Relaxed structures: I41/amd BaCu2O2(100) on Fd-3m CoCr2O4(111)

1 cell of BaCu2O2(100) on 2 of CoCr2O4(111), with [010] along [10-1]; the film is strained by +3.1% and +1.4% in the plane and −1.1% along its normal. The learned potential PET-MAD placed the film on the substrate, for up to three pairs of terminations. DFT then relaxed up to 6 Å on each side of the interface, with the rest of the substrate held and the rest of the film rigid, and the same atoms of each slab alone.

The interface (14 Ba, 16 Co, 32 Cr, 28 Cu and 92 O atoms), relaxed in r2SCAN+rVV10:
182
Lattice="5.8707 0 0 0 10.1684 0 0 0 53.76" pbc="T T F"
O 2.19 3.092 7.332
Co 1.742 4.46 8.544
Cr 2.866 2.006 8.556
Co 5.843 0.047 9.373
O 4.243 1.068 9.494
O 1.621 0.98 9.639
O 1.301 5.906 9.659
O 0.018 8.396 9.729
O 3.04 8.525 9.803
O 2.966 3.367 9.906
O 0.11 3.472 9.895
Cr 1.552 7.595 10.539
Cr 2.912 0.006 10.805
Cr 4.47 2.659 10.835
Cr 4.488 7.843 10.869
Cr 1.524 2.584 10.96
Cr 0.226 5.072 10.964
O 5.838 6.775 11.784
O 2.999 1.665 11.863
O 2.983 6.965 11.904
O 0.018 1.855 11.988
O 4.623 4.227 12.026
O 1.611 9.259 11.963
O 4.288 9.349 12.03
O 1.425 4.16 12.152
Co 3.032 5.167 12.646
Co 0.062 0.013 12.675
Cr 2.902 8.482 13.212
Cr 0.006 3.39 13.29
Co 2.942 1.684 13.832
Co 5.866 6.782 13.804
O 1.339 2.616 14.506
O 4.532 2.616 14.506
O 0 4.936 14.506
O 1.596 7.7 14.506
O 4.275 7.7 14.506
O 2.935 10.02 14.506
O 0 0 14.611
O 2.935 5.084 14.611
Cr 0 1.695 15.652
Cr 1.468 4.237 15.652
Cr 4.403 4.237 15.652
Cr 2.935 6.779 15.652
Cr 1.468 9.321 15.652
Cr 4.403 9.321 15.652
O 0 3.389 16.693
O 2.935 8.474 16.693
O 1.339 0.773 16.798
O 4.532 0.773 16.798
O 2.935 3.538 16.798
O 1.596 5.857 16.798
O 4.275 5.857 16.798
O 0 8.622 16.798
Co 2.935 1.695 17.45
Co 0 6.779 17.45
Cr 0 0 18.049
Cr 2.935 5.084 18.049
Co 0 3.389 18.648
Co 2.935 8.474 18.648
O 0 1.546 19.3
O 1.596 4.311 19.3
O 4.275 4.311 19.3
O 2.935 6.631 19.3
O 1.339 9.395 19.3
O 4.532 9.395 19.3
O 2.935 1.695 19.404
O 0 6.779 19.404
Cr 1.468 0.847 20.445
Cr 4.403 0.847 20.445
Cr 2.935 3.389 20.445
Cr 1.468 5.932 20.445
Cr 4.403 5.932 20.445
Cr 0 8.474 20.445
O 0 0 21.487
O 2.935 5.084 21.487
O 2.935 0.148 21.591
O 1.596 2.468 21.591
O 4.275 2.468 21.591
O 0 5.232 21.591
O 1.339 7.552 21.591
O 4.532 7.552 21.591
Co 0 3.386 22.223
Co 2.939 8.477 22.277
Cr 2.937 1.682 22.843
Cr 5.855 6.791 22.842
Co 2.964 5.061 23.431
Co 0.062 10.15 23.464
O 1.343 5.992 24.046
O 1.657 0.882 24.129
O 4.297 0.91 24.074
O 2.963 3.221 24.076
O 4.529 6.024 24.087
O 0.018 8.315 24.131
O 0.022 3.355 24.165
O 2.944 8.497 24.257
Cr 1.49 2.517 25.236
Cr 4.444 2.523 25.22
Cr 0.001 5.045 25.177
Cr 1.514 7.53 25.198
Cr 3.123 0.007 25.299
Cr 4.391 7.648 25.332
O 0.029 6.708 26.211
O 2.964 1.719 26.293
O 4.543 4.143 26.317
O 1.331 4.165 26.319
O 0.038 1.892 26.372
O 2.901 6.902 26.352
O 4.234 9.23 26.439
Co 2.944 5.075 26.804
Cr 5.83 3.382 27.627
Cu 0.235 7.094 27.96
Co 2.955 2.097 28.25
Ba 5.827 0.241 28.497
O 4.676 2.537 28.84
Ba 3.109 8.06 29.015
O 2.539 0.432 29.083
O 1.182 3.476 29.107
Cu 2.65 4.514 29.12
Cu 5.785 5.012 29.42
O 4.014 5.632 29.376
O 0.402 8.071 29.457
Cu 2.845 1.285 30.704
Cu 0.346 6.9 30.847
Ba 0.041 2.75 31.653
O 0.084 0.192 31.941
O 3.052 2.742 31.851
O 3.045 8.144 31.867
Cu 1.578 9.282 31.857
Cu 4.475 9.297 31.852
Ba 3.143 5.42 32.038
O 0.267 5.451 31.979
Cu 3.041 1.659 33.314
Cu 0.175 6.609 33.4
Ba 0.12 0.356 34.7
O 3.059 0.475 34.701
O 0.122 3.077 34.699
Cu 1.591 4.177 34.7
Cu 4.527 4.181 34.7
O 3.058 5.282 34.701
O 0.121 7.882 34.699
Ba 3.06 8.001 34.7
Cu 3.058 1.638 36.105
Cu 0.122 6.723 36.109
O 0.122 0.198 37.514
O 3.056 2.798 37.512
Ba 0.124 2.917 37.513
Ba 3.055 5.44 37.514
O 0.124 5.559 37.514
O 3.058 8.161 37.513
Cu 1.591 9.265 37.513
Cu 4.527 9.261 37.513
Cu 3.057 1.639 38.922
Cu 0.122 6.722 38.918
Ba 0.12 0.356 40.327
O 3.059 0.475 40.328
O 0.122 3.077 40.326
Cu 1.591 4.177 40.327
Cu 4.527 4.181 40.327
O 3.058 5.282 40.328
O 0.121 7.882 40.326
Ba 3.06 8.001 40.327
Cu 3.058 1.638 41.732
Cu 0.122 6.723 41.736
O 0.122 5.582 43.129
O 0.119 0.165 43.192
O 3.057 2.704 43.209
Ba 0.123 2.903 43.157
Ba 3.056 5.375 43.157
O 3.055 8.07 43.18
Cu 1.576 9.187 43.196
Cu 4.529 9.19 43.197
Cu 0.12 7.058 44.282
Cu 3.052 1.38 44.503
O 3.038 0.165 45.83
O 3.052 5.167 45.836
O 0.118 3.01 45.858
Ba 0.124 0.402 45.959
Cu 1.573 4.11 46.009
Cu 4.533 4.11 46.008
O 0.117 7.872 45.989
Ba 3.057 7.866 45.991
Cu 0.116 6.017 46.401

The strained slab of I41/amd BaCu2O2(100) alone (14 Ba, 28 Cu and 28 O atoms), relaxed in r2SCAN+rVV10:
70
Lattice="5.8707 0 0 0 10.1684 0 0 0 32" pbc="T T F"
Cu 0.125 6.02 7.171
Cu 1.575 4.115 7.504
Cu 4.558 4.112 7.505
O 0.135 7.857 7.549
Ba 0.044 0.382 7.585
O 0.133 3.02 7.624
Ba 3.043 7.839 7.575
O 3.291 0.136 7.697
O 3.069 5.142 7.66
Cu 3.093 1.376 8.995
Cu 0.114 7.058 9.281
O 0.108 0.158 10.332
O 2.974 2.697 10.278
O 3.036 8.069 10.338
Cu 1.563 9.187 10.32
Cu 4.516 9.186 10.319
Ba 0.12 2.901 10.38
Ba 3.051 5.364 10.396
O 0.104 5.564 10.418
Cu 3.026 1.605 11.739
Cu 0.11 6.679 11.839
Ba 0.111 0.368 13.181
O 3.051 0.487 13.181
O 0.114 3.089 13.18
Cu 1.583 4.19 13.18
Cu 4.518 4.194 13.18
O 3.049 5.295 13.181
O 0.112 7.895 13.179
Ba 3.051 8.014 13.18
Cu 3.049 1.65 14.585
Cu 0.113 6.735 14.589
O 0.114 0.211 15.995
O 3.048 2.811 15.993
Ba 0.116 2.93 15.994
Ba 3.047 5.452 15.994
O 0.115 5.571 15.995
O 3.05 8.174 15.993
Cu 1.583 9.278 15.994
Cu 4.518 9.274 15.994
Cu 3.049 1.651 17.403
Cu 0.114 6.734 17.399
Ba 0.111 0.368 18.808
O 3.051 0.487 18.808
O 0.114 3.089 18.807
Cu 1.583 4.19 18.807
Cu 4.518 4.194 18.807
O 3.049 5.295 18.808
O 0.112 7.895 18.806
Ba 3.051 8.014 18.807
Cu 3.049 1.65 20.212
Cu 0.113 6.735 20.216
Ba 0.114 2.915 21.638
Ba 3.047 5.388 21.637
O 0.114 5.594 21.609
O 0.111 0.177 21.672
O 3.049 2.716 21.689
O 3.046 8.082 21.661
Cu 1.568 9.199 21.676
Cu 4.521 9.203 21.677
Cu 0.112 7.071 22.762
Cu 3.044 1.393 22.983
O 3.03 0.178 24.31
O 0.11 3.023 24.339
O 3.044 5.179 24.316
Ba 0.115 0.415 24.44
Cu 1.565 4.122 24.49
Cu 4.524 4.122 24.488
O 0.109 7.884 24.469
Ba 3.049 7.878 24.472
Cu 0.108 6.03 24.881

The interface (14 Ba, 16 Co, 32 Cr, 28 Cu and 92 O atoms), relaxed in r2SCAN+rVV10:
182
Lattice="5.8707 0 0 0 10.1684 0 0 0 53.76" pbc="T T F"
O 2.184 3.088 7.33
Co 1.737 4.456 8.543
Cr 2.866 2.005 8.554
Co 5.843 0.048 9.371
O 4.244 1.067 9.492
O 1.621 0.98 9.639
O 1.299 5.906 9.657
O 0.018 8.397 9.727
O 3.04 8.525 9.803
O 2.966 3.366 9.904
O 0.11 3.473 9.894
Cr 1.552 7.594 10.536
Cr 2.911 0.007 10.805
Cr 4.47 2.659 10.834
Cr 4.488 7.843 10.867
Cr 1.524 2.584 10.959
Cr 0.226 5.072 10.964
O 5.838 6.776 11.782
O 2.999 1.666 11.862
O 2.983 6.966 11.902
O 0.018 1.855 11.987
O 4.623 4.227 12.025
O 1.611 9.259 11.962
O 4.287 9.349 12.028
O 1.425 4.159 12.151
Co 3.032 5.167 12.644
Co 0.061 0.013 12.674
Cr 2.902 8.482 13.211
Cr 0.006 3.39 13.289
Co 2.943 1.684 13.83
Co 5.866 6.782 13.802
O 1.339 2.616 14.505
O 4.532 2.616 14.505
O 0 4.936 14.505
O 1.596 7.7 14.505
O 4.275 7.7 14.505
O 2.935 10.02 14.505
O 0 0 14.61
O 2.935 5.084 14.61
Cr 0 1.695 15.651
Cr 1.468 4.237 15.651
Cr 4.403 4.237 15.651
Cr 2.935 6.779 15.651
Cr 1.468 9.321 15.651
Cr 4.403 9.321 15.651
O 0 3.389 16.692
O 2.935 8.474 16.692
O 1.339 0.773 16.797
O 4.532 0.773 16.797
O 2.935 3.538 16.797
O 1.596 5.857 16.797
O 4.275 5.857 16.797
O 0 8.622 16.797
Co 2.935 1.695 17.449
Co 0 6.779 17.449
Cr 0 0 18.048
Cr 2.935 5.084 18.048
Co 0 3.389 18.647
Co 2.935 8.474 18.647
O 0 1.546 19.299
O 1.596 4.311 19.299
O 4.275 4.311 19.299
O 2.935 6.631 19.299
O 1.339 9.395 19.299
O 4.532 9.395 19.299
O 2.935 1.695 19.403
O 0 6.779 19.403
Cr 1.468 0.847 20.445
Cr 4.403 0.847 20.445
Cr 2.935 3.389 20.445
Cr 1.468 5.932 20.445
Cr 4.403 5.932 20.445
Cr 0 8.474 20.445
O 0 0 21.486
O 2.935 5.084 21.486
O 2.935 0.148 21.59
O 1.596 2.468 21.59
O 4.275 2.468 21.59
O 0 5.232 21.59
O 1.339 7.552 21.59
O 4.532 7.552 21.59
Co 0 3.386 22.222
Co 2.94 8.476 22.276
Cr 2.937 1.681 22.842
Cr 5.855 6.791 22.841
Co 2.964 5.06 23.43
Co 0.062 10.149 23.463
O 1.344 5.992 24.045
O 1.658 0.881 24.128
O 4.297 0.909 24.073
O 2.963 3.22 24.076
O 4.53 6.023 24.087
O 0.019 8.314 24.131
O 0.022 3.354 24.164
O 2.945 8.495 24.256
Cr 1.491 2.516 25.235
Cr 4.444 2.521 25.219
Cr 0.001 5.044 25.177
Cr 1.515 7.529 25.198
Cr 3.123 0.006 25.298
Cr 4.392 7.647 25.332
O 0.03 6.707 26.211
O 2.965 1.718 26.292
O 4.544 4.142 26.317
O 1.331 4.164 26.318
O 0.039 1.89 26.37
O 2.902 6.9 26.352
O 4.235 9.229 26.438
Co 2.944 5.073 26.802
Cr 5.831 3.379 27.626
Cu 0.235 7.089 27.961
Co 2.956 2.091 28.25
Ba 5.829 0.235 28.493
O 4.679 2.532 28.839
Ba 3.11 8.052 29.018
O 2.542 0.424 29.08
O 1.188 3.467 29.103
Cu 2.654 4.508 29.118
Cu 5.791 5.006 29.422
O 4.019 5.625 29.378
O 0.401 8.066 29.458
Cu 2.848 1.273 30.703
Cu 0.349 6.893 30.848
Ba 0.045 2.739 31.652
O 0.089 0.181 31.942
O 3.055 2.729 31.851
O 3.05 8.133 31.869
Cu 1.583 9.271 31.858
Cu 4.48 9.286 31.854
O 0.273 5.44 31.977
Ba 3.147 5.407 32.038
Cu 3.046 1.644 33.314
Cu 0.18 6.596 33.4
Ba 0.125 0.343 34.701
O 3.064 0.462 34.701
O 0.127 3.064 34.699
Cu 1.596 4.164 34.7
Cu 4.532 4.168 34.7
O 3.063 5.269 34.701
O 0.126 7.869 34.699
Ba 3.065 7.988 34.7
Cu 3.063 1.625 36.105
Cu 0.127 6.71 36.109
O 0.127 0.185 37.515
O 3.061 2.785 37.513
Ba 0.129 2.904 37.513
Ba 3.06 5.427 37.514
O 0.129 5.546 37.515
O 3.063 8.148 37.513
Cu 4.532 9.248 37.514
Cu 1.596 9.252 37.514
Cu 3.062 1.625 38.923
Cu 0.127 6.709 38.919
Ba 0.125 0.343 40.328
O 3.064 0.462 40.328
O 0.127 3.064 40.327
Cu 1.596 4.164 40.327
Cu 4.532 4.168 40.327
O 3.063 5.269 40.328
O 0.126 7.869 40.326
Ba 3.065 7.988 40.327
Cu 3.063 1.625 41.732
Cu 0.127 6.71 41.736
O 0.127 5.569 43.129
O 0.124 0.151 43.192
O 3.062 2.691 43.209
Ba 0.128 2.889 43.158
Ba 3.061 5.362 43.157
O 3.059 8.057 43.181
Cu 1.581 9.174 43.196
Cu 4.534 9.177 43.197
Cu 0.125 7.045 44.282
Cu 3.057 1.367 44.503
O 3.043 0.152 45.83
O 3.057 5.154 45.836
O 0.123 2.997 45.858
Ba 0.129 0.389 45.96
Cu 1.578 4.096 46.009
Cu 4.538 4.097 46.008
O 0.122 7.858 45.989
Ba 3.062 7.853 45.992
Cu 0.121 6.004 46.401
